Relaxed structures: KMgYN2

In KMgYN2 at 3 GPa, every Y atom was replaced by Sc, La or Lu. Each began in the structure of KMgYN2, and the atoms and the lattice relaxed at 3 GPa within its symmetry.

KMgScN2 (P-4m2), at 3 GPa, relaxed in PBEsol (GPAW):
{"group": "P-4m2", "cell": {"a": 3.849, "c": 5.988}, "sites": [["K", "1d", 0, 0, 0.5], ["Mg", "1a", 0, 0, 0], ["N", "2g", 0, 0.5, 0.1411], ["Sc", "1b", 0.5, 0.5, 0]]}

KMgLaN2 (P-4m2), at 3 GPa, relaxed in PBEsol (GPAW):
{"group": "P-4m2", "cell": {"a": 4.26, "c": 6.01}, "sites": [["K", "1d", 0, 0, 0.5], ["La", "1b", 0.5, 0.5, 0], ["Mg", "1a", 0, 0, 0], ["N", "2g", 0, 0.5, 0.156]]}

KMgLuN2 (P-4m2), at 3 GPa, relaxed in PBEsol (GPAW):
{"group": "P-4m2", "cell": {"a": 3.97, "c": 6.018}, "sites": [["K", "1d", 0, 0, 0.5], ["Lu", "1b", 0.5, 0.5, 0], ["Mg", "1a", 0, 0, 0], ["N", "2g", 0, 0.5, 0.1466]]}
